Relaxed point defects in La2Ni7Al3 (P2/m)

Each is one defect in a periodic cell, named by the atoms that it adds and removes. Nearby atoms may have rearranged, and its site needn't be the most stable one. Unless it was free, the lattice is the bulk crystal's, which may come from another functional.

One interstitial He atom (Al6HeLa4Ni14), relaxed in r2SCAN with the lattice free:
25
Lattice="0.1505 -4.0428 -8.7999 5.0516 -0.0002 8.7972 -0.3006 0.0002 17.5997" pbc="T T T"
Ni 1.379 -3.989 -3.7
Ni 1.336 -4.005 -0.792
Ni 0.016 -1.983 -0.012
Ni 3.879 -4.006 0.717
La 1.254 -4.038 2.038
Ni 3.81 -3.973 3.666
Al 2.375 -1.978 4.242
Ni 1.229 -4.009 5.099
He 3.899 -1.98 6.093
Al 1.134 -1.98 6.621
Ni 1.176 -3.999 8.013
Ni -0.142 -1.979 8.766
Ni 2.462 -1.981 8.773
Ni 3.724 -3.997 9.518
La 1.104 -3.962 10.84
Al 3.8 -1.979 10.909
Ni 3.659 -4.024 12.466
Ni -0.097 -1.977 12.962
Al 2.388 -1.977 13.171
Ni 4.932 -1.977 13.171
Al 1.037 -1.978 15.448
La 3.641 -3.89 15.537
La 3.641 -0.067 15.54
Ni 2.296 -1.98 17.586
Al 3.598 -1.979 19.691
